Relaxed structures from a DFT study of P on Si's site next to a vacancy of Si in Si3N4 (P63/m)

They can include metastable forms and reference structures, such as a clean host or a free molecule. Learned potentials proposed many of the starting structures, and made any amorphous part.

A periodic cell (N96PSi70, charge -3), relaxed in HSE06:
167
Lattice="0 -13.1593 0 11.3963 -6.5797 0 -3.7988 6.5797 11.6104" pbc="T T T"
N 8.611 -15.296 0.724
Si 5.406 -14.705 0.72
Si 10.092 -14.352 0.723
N 5.243 -12.975 0.719
N 8.995 -11.193 0.721
N 1.625 -10.885 0.725
Si 7.419 -10.495 0.72
P 1.46 -9.18 0.724
N 4.83 -8.779 0.724
N 7.596 -8.782 0.725
N 0.037 -8.711 0.723
Si 9.181 -8.068 0.732
Si 6.223 -7.734 0.727
N 8.953 -6.38 0.731
N 1.472 -6.279 0.727
N 5.135 -4.615 0.73
Si 3.558 -3.895 0.73
N 1.006 -2.156 0.729
N 3.792 -2.169 0.728
Si 2.408 -1.134 0.727
N 2.365 -8.763 2.12
Si 1.401 -5.432 2.112
Si 7.848 -15.865 2.164
N 6.23 -15.153 2.177
N 9.983 -13.372 2.179
N 2.357 -13.321 2.162
Si 5.226 -12.037 2.176
Si 9.832 -11.657 2.172
Si 2.234 -11.583 2.202
N 3.872 -11.001 2.226
N 6.615 -11.011 2.164
Si 4.035 -9.294 2.172
N 10.011 -8.543 2.188
N 6.157 -6.788 2.175
Si 9.009 -5.404 2.192
Si 5.993 -5.054 2.173
N 0 -4.371 2.215
N 7.565 -4.401 2.178
N 2.771 -4.336 2.204
Si 0.199 -2.671 2.183
N 10.283 -17.577 2.316
N 8.59 -15.305 3.64
Si 5.404 -14.692 3.624
Si 10.016 -14.324 3.617
N 5.239 -12.969 3.633
N 1.388 -11.173 3.649
N 8.982 -11.197 3.624
Si -0.258 -10.518 3.592
Si 7.401 -10.505 3.619
N 7.58 -8.794 3.623
N 4.794 -8.73 3.616
Si 1.557 -8.118 3.553
Si 9.169 -8.101 3.643
Si 6.219 -7.728 3.623
N 1.457 -6.387 3.596
N 5.162 -4.603 3.637
Si 3.585 -3.879 3.631
N 3.794 -2.16 3.637
N 1.011 -2.146 3.634
Si 2.407 -1.123 3.624
N -0.014 -8.779 3.65
N 8.921 -6.414 3.663
N 2.414 -8.553 5.038
Si 1.4 -5.444 5.044
Si 5.185 -12.012 5.082
Si 2.206 -11.623 5.087
N 3.809 -10.966 5.088
N 6.587 -10.997 5.062
Si 3.996 -9.248 5.069
N -1.401 -6.786 5.079
N 6.173 -6.785 5.078
Si 8.996 -5.433 5.079
Si -1.573 -5.065 5.069
Si 6.014 -5.056 5.075
N 0.021 -4.395 5.071
N 2.783 -4.394 5.083
N 7.604 -4.389 5.093
Si 0.21 -2.675 5.08
Si 7.812 -2.677 5.08
N -1.379 -1.985 5.097
N 6.216 -1.988 5.088
N 2.39 -0.193 5.088
N -1 2.155 5.128
N 8.609 -15.321 6.537
N 5.204 -12.961 6.529
N 1.387 -11.179 6.549
N 8.989 -11.181 6.511
Si -0.208 -10.492 6.545
Si 7.394 -10.494 6.516
N -0.001 -8.773 6.541
N 7.595 -8.775 6.513
N 4.808 -8.747 6.518
Si 1.589 -8.109 6.5
Si -1.376 -7.732 6.529
Si 6.218 -7.735 6.528
N 1.423 -6.381 6.512
N 5.177 -4.61 6.532
Si 3.592 -3.908 6.531
N 1.009 -2.167 6.538
N 3.792 -2.193 6.538
Si 5.387 -1.521 6.535
Si 2.414 -1.148 6.535
Si 9.185 -8.1 6.557
N 9.012 -6.38 6.553
N 6.602 -11.007 7.933
Si 5.199 -12.01 8.002
N 3.81 -10.969 7.982
Si 4.013 -9.256 7.978
N 2.421 -8.564 7.957
N -1.402 -6.773 7.977
N 6.19 -6.787 7.975
Si 1.383 -5.434 7.965
Si 6.022 -5.066 7.981
Si -1.593 -5.046 7.975
N 0.011 -4.387 7.964
N 2.785 -4.415 7.978
N 7.614 -4.395 7.987
Si 0.194 -2.667 7.989
Si 7.811 -2.677 7.989
N -1.386 -1.973 8.02
N 6.217 -1.989 7.985
N 2.375 -0.204 7.987
Si -2.397 1.135 8.014
Si 2.219 1.527 7.997
N -1.015 2.186 7.999
N 7.584 -8.779 9.407
N -0.002 -8.74 9.432
N 4.792 -8.726 9.417
Si 1.607 -8.114 9.424
Si -1.389 -7.703 9.441
Si 6.217 -7.744 9.439
N 1.443 -6.389 9.414
N -2.41 -4.594 9.412
N 5.18 -4.619 9.426
Si 3.601 -3.926 9.429
N 0.995 -2.151 9.442
N 3.78 -2.215 9.434
Si 5.37 -1.523 9.436
Si 2.419 -1.148 9.441
N 5.123 0.165 9.414
N 1.366 1.978 9.436
Si -0.213 2.7 9.442
N -2.788 4.435 9.435
Si 7.342 -10.516 9.47
Si -2.242 -1.536 9.505
N -2.345 0.194 9.468
N 6.484 -10.995 10.744
N 0.073 -4.422 10.829
N 7.597 -4.371 10.845
Si 5.212 -11.982 10.883
N 3.767 -10.981 10.894
Si 4.05 -9.284 10.893
N 2.433 -8.572 10.874
N 6.184 -6.792 10.877
N -1.44 -6.742 10.902
Si 1.427 -5.458 10.874
Si 6.033 -5.077 10.88
Si -1.564 -5.005 10.859
N 2.815 -4.431 10.883
Si 0.235 -2.715 10.887
Si 7.797 -2.672 10.885
N -1.433 -2.183 10.939
N 6.212 -1.965 10.887
N 2.359 -0.209 10.889
Si 2.195 1.526 10.897
N -1.028 2.244 10.87
Si -2.397 1.147 10.951

A periodic cell (N96PSi70, charge -3), relaxed in DD-r2SCAN (24.8% exact exchange):
167
Lattice="0 -13.1054 0 11.3496 -6.5527 0 -3.7832 6.5527 11.5686" pbc="T T T"
N 8.569 -15.234 0.722
Si 5.378 -14.639 0.718
Si 10.044 -14.294 0.721
N 5.217 -12.917 0.718
N 8.957 -11.146 0.719
N 1.617 -10.84 0.723
Si 7.387 -10.452 0.718
P 1.449 -9.142 0.722
N 0.032 -8.673 0.721
N 4.804 -8.742 0.722
N 7.561 -8.745 0.723
Si 9.139 -8.032 0.73
Si 6.192 -7.703 0.725
N 8.91 -6.352 0.729
N 1.463 -6.247 0.725
N 5.115 -4.595 0.728
Si 3.543 -3.877 0.728
N 3.773 -2.158 0.726
N 0.997 -2.149 0.727
Si 2.393 -1.13 0.725
N 2.35 -8.723 2.112
Si 1.394 -5.407 2.106
Si 7.808 -15.796 2.157
N 6.198 -15.087 2.17
N 2.344 -13.268 2.155
N 9.938 -13.318 2.172
Si 5.201 -11.983 2.169
Si 9.789 -11.61 2.165
Si 2.221 -11.538 2.194
N 3.851 -10.953 2.217
N 6.585 -10.962 2.158
Si 4.012 -9.253 2.165
N 9.965 -8.506 2.181
N 6.13 -6.761 2.168
Si 8.971 -5.379 2.183
Si 5.967 -5.034 2.166
N -0.003 -4.352 2.207
N 7.531 -4.381 2.171
N 2.759 -4.316 2.196
Si 0.192 -2.659 2.176
N 10.246 -17.51 2.309
Si 1.546 -8.081 3.541
N 8.55 -15.244 3.627
Si 5.377 -14.627 3.612
Si 9.97 -14.266 3.604
N 5.213 -12.911 3.621
N 8.944 -11.15 3.612
N 1.383 -11.126 3.637
Si -0.255 -10.474 3.579
Si 7.37 -10.461 3.607
N 7.546 -8.756 3.612
N -0.017 -8.741 3.637
N 4.769 -8.694 3.604
Si 9.127 -8.064 3.63
Si 6.188 -7.697 3.611
N 1.447 -6.357 3.585
N 5.14 -4.584 3.624
Si 3.57 -3.862 3.618
N 1.001 -2.138 3.622
N 3.775 -2.15 3.625
Si 2.392 -1.119 3.611
N 8.881 -6.383 3.65
N 6.559 -10.949 5.045
N 2.399 -8.515 5.021
Si 1.392 -5.418 5.027
Si 5.162 -11.958 5.065
Si 2.195 -11.576 5.07
N 3.79 -10.92 5.07
Si 3.974 -9.208 5.051
N -1.399 -6.759 5.061
N 6.145 -6.758 5.06
Si 8.957 -5.407 5.061
Si -1.569 -5.045 5.052
Si 5.987 -5.037 5.058
N 0.017 -4.375 5.054
N 2.771 -4.373 5.065
N 7.569 -4.37 5.076
Si 0.203 -2.662 5.062
Si 7.774 -2.664 5.062
N -1.379 -1.974 5.08
N 6.186 -1.977 5.07
N 2.377 -0.193 5.071
N -0.997 2.148 5.109
N 8.569 -15.259 6.514
N 5.179 -12.904 6.506
N 1.38 -11.133 6.526
N 8.951 -11.134 6.489
Si -0.208 -10.448 6.52
Si 7.363 -10.45 6.495
N -0.005 -8.735 6.517
N 4.783 -8.711 6.495
N 7.561 -8.738 6.491
Si 1.578 -8.071 6.477
Si 9.143 -8.063 6.535
Si -1.376 -7.701 6.506
Si 6.187 -7.704 6.505
N 1.413 -6.35 6.489
N 8.971 -6.35 6.53
N 5.155 -4.59 6.509
Si 3.576 -3.891 6.508
N 1 -2.157 6.515
N 3.773 -2.182 6.515
Si 5.36 -1.511 6.512
Si 2.399 -1.143 6.512
N 6.573 -10.959 7.907
N 2.405 -8.526 7.929
N 6.161 -6.76 7.948
N -1.4 -6.746 7.949
Si 1.376 -5.408 7.937
Si -1.588 -5.026 7.947
N 0.008 -4.367 7.936
Si 5.175 -11.957 7.974
N 3.791 -10.922 7.954
Si 3.99 -9.216 7.95
Si 5.995 -5.046 7.953
N 2.772 -4.393 7.95
N 7.579 -4.375 7.959
Si 0.187 -2.654 7.961
Si 7.773 -2.664 7.961
N -1.385 -1.963 7.992
N 6.186 -1.977 7.957
N 2.362 -0.204 7.959
Si -2.389 1.135 7.986
Si 2.207 1.52 7.968
N -1.012 2.179 7.97
Si 7.313 -10.472 9.438
N -0.006 -8.703 9.398
N 4.768 -8.691 9.385
N 7.55 -8.741 9.375
Si 1.595 -8.075 9.39
Si -1.389 -7.673 9.407
Si 6.187 -7.713 9.406
N 1.433 -6.358 9.381
N -2.399 -4.573 9.379
N 5.158 -4.599 9.393
Si 3.585 -3.908 9.396
N 3.761 -2.204 9.401
N 0.986 -2.142 9.408
Si 5.343 -1.512 9.403
Si 2.403 -1.144 9.408
N -2.338 0.197 9.433
N 5.099 0.168 9.381
N 1.36 1.971 9.402
Si -0.213 2.69 9.408
N -2.782 4.416 9.402
Si -2.237 -1.526 9.473
N 6.463 -10.956 10.706
Si 5.19 -11.93 10.847
N 2.416 -8.533 10.836
N 6.154 -6.765 10.838
Si 1.418 -5.431 10.835
Si 6.005 -5.057 10.842
Si -1.562 -4.986 10.822
N 0.068 -4.401 10.792
N 2.801 -4.409 10.845
N 7.563 -4.352 10.808
Si 0.228 -2.701 10.848
Si 7.759 -2.659 10.847
N 6.181 -1.956 10.848
N -1.024 2.237 10.831
N 3.75 -10.933 10.855
Si 4.025 -9.243 10.855
N -1.438 -6.715 10.864
N -1.433 -2.17 10.901
N 2.347 -0.208 10.851
Si -2.388 1.145 10.911
Si 2.185 1.519 10.858

A periodic cell (N96PSi70, charge -3), relaxed in r2SCAN:
167
Lattice="0 -13.173 0 11.4081 -6.5865 0 -3.8027 6.5865 11.6245" pbc="T T T"
N 8.614 -15.311 0.726
Si 5.406 -14.714 0.722
Si 10.094 -14.366 0.725
N 5.245 -12.984 0.721
N 9.002 -11.204 0.722
N 1.621 -10.9 0.727
Si 7.425 -10.505 0.722
P 1.453 -9.188 0.726
N 4.828 -8.785 0.726
N 7.601 -8.789 0.726
N 0.027 -8.721 0.725
Si 9.187 -8.072 0.733
Si 6.224 -7.742 0.728
N 8.959 -6.384 0.733
N 1.469 -6.284 0.729
N 5.141 -4.619 0.731
Si 3.562 -3.898 0.732
N 1.002 -2.159 0.731
N 3.793 -2.17 0.729
Si 2.405 -1.137 0.729
N 2.363 -8.766 2.126
Si 1.401 -5.435 2.115
Si 7.848 -15.877 2.168
N 6.231 -15.164 2.18
N 9.989 -13.385 2.182
N 2.356 -13.336 2.166
Si 5.228 -12.044 2.179
Si 9.839 -11.669 2.176
Si 2.232 -11.598 2.205
N 3.871 -11.01 2.228
N 6.619 -11.019 2.168
Si 4.032 -9.301 2.176
N 10.017 -8.549 2.191
N 6.162 -6.795 2.178
Si 9.02 -5.405 2.193
Si 5.999 -5.06 2.176
N -0.003 -4.374 2.218
N 7.572 -4.403 2.181
N 2.773 -4.34 2.206
Si 0.193 -2.672 2.186
N 10.301 -17.598 2.314
N 8.595 -15.322 3.645
Si 5.405 -14.702 3.629
Si 10.022 -14.339 3.622
N 5.24 -12.978 3.638
N 8.989 -11.208 3.63
Si -0.257 -10.529 3.595
Si 7.407 -10.515 3.624
N 7.585 -8.801 3.629
N 4.794 -8.737 3.622
Si 1.554 -8.122 3.56
Si 9.174 -8.105 3.648
Si 6.22 -7.737 3.628
N 1.455 -6.389 3.602
N 5.166 -4.608 3.641
Si 3.588 -3.883 3.635
N 3.795 -2.161 3.642
N 1.006 -2.148 3.639
Si 2.404 -1.125 3.629
N 1.388 -11.184 3.655
N -0.017 -8.787 3.653
N 8.928 -6.416 3.668
N 2.412 -8.559 5.047
Si 5.188 -12.02 5.089
Si 2.206 -11.636 5.094
N 3.809 -10.976 5.095
N 6.593 -11.006 5.069
Si 3.994 -9.255 5.076
N -1.407 -6.793 5.086
N 6.176 -6.792 5.085
Si 1.4 -5.446 5.052
Si 9.003 -5.435 5.086
Si -1.578 -5.071 5.076
Si 6.018 -5.063 5.082
N 0.017 -4.398 5.078
N 2.785 -4.397 5.09
N 7.609 -4.392 5.1
Si 0.204 -2.676 5.087
Si 7.814 -2.677 5.086
N -1.385 -1.984 5.104
N 6.218 -1.987 5.095
N 2.389 -0.194 5.095
N -1.002 2.159 5.134
N 8.613 -15.337 6.546
N 5.207 -12.971 6.537
N 8.996 -11.192 6.52
Si 7.4 -10.504 6.526
N -0.004 -8.781 6.549
N 4.808 -8.755 6.527
N 7.599 -8.783 6.523
Si 1.587 -8.113 6.509
Si -1.383 -7.741 6.537
Si 6.219 -7.744 6.537
N 1.421 -6.383 6.521
N 5.18 -4.614 6.54
Si 3.595 -3.911 6.539
N 1.005 -2.168 6.546
N 3.793 -2.193 6.546
Si 5.388 -1.518 6.543
Si 2.412 -1.149 6.544
N 1.386 -11.191 6.558
Si -0.21 -10.503 6.552
Si 9.19 -8.104 6.566
N 9.018 -6.383 6.562
N 6.607 -11.016 7.945
Si 5.202 -12.019 8.012
N 3.81 -10.978 7.993
Si 4.011 -9.263 7.989
N 2.419 -8.57 7.968
N -1.407 -6.78 7.987
N 6.193 -6.794 7.986
Si 1.383 -5.435 7.976
Si -1.597 -5.052 7.986
Si 6.025 -5.072 7.991
N 0.007 -4.389 7.975
N 2.786 -4.416 7.988
N 7.618 -4.398 7.998
Si 0.188 -2.668 8
Si 7.813 -2.677 7.999
N -1.392 -1.973 8.029
N 6.218 -1.987 7.995
N 2.374 -0.204 7.997
Si -2.401 1.141 8.025
Si 2.218 1.528 8.007
N -1.017 2.19 8.01
N 7.588 -8.786 9.422
N -0.006 -8.748 9.444
N 4.792 -8.735 9.431
Si 1.603 -8.117 9.436
N 1.441 -6.391 9.426
N -2.413 -4.598 9.424
N 5.183 -4.624 9.438
Si 3.603 -3.928 9.442
N 3.78 -2.215 9.446
Si 5.371 -1.519 9.448
N 5.126 0.169 9.426
N 1.367 1.981 9.448
N -2.796 4.44 9.447
Si 7.35 -10.527 9.485
Si 6.219 -7.752 9.451
Si -1.396 -7.713 9.453
N 0.991 -2.152 9.454
Si -2.249 -1.533 9.517
Si 2.416 -1.15 9.453
N -2.35 0.198 9.479
Si -0.214 2.703 9.455
N 6.499 -11.01 10.764
N 0.068 -4.424 10.844
Si 5.219 -11.99 10.898
N 3.77 -10.989 10.908
Si 4.045 -9.29 10.908
N 2.429 -8.577 10.888
N -1.446 -6.75 10.916
N 6.185 -6.799 10.891
Si 1.425 -5.458 10.888
Si 6.036 -5.082 10.894
Si -1.57 -5.013 10.874
N 2.816 -4.432 10.897
N 7.602 -4.375 10.86
Si 0.229 -2.715 10.9
Si 7.799 -2.673 10.899
N 6.213 -1.965 10.901
N 2.359 -0.209 10.903
Si 2.197 1.527 10.911
N -1.029 2.247 10.884
N -1.439 -2.18 10.951
Si -2.401 1.15 10.966
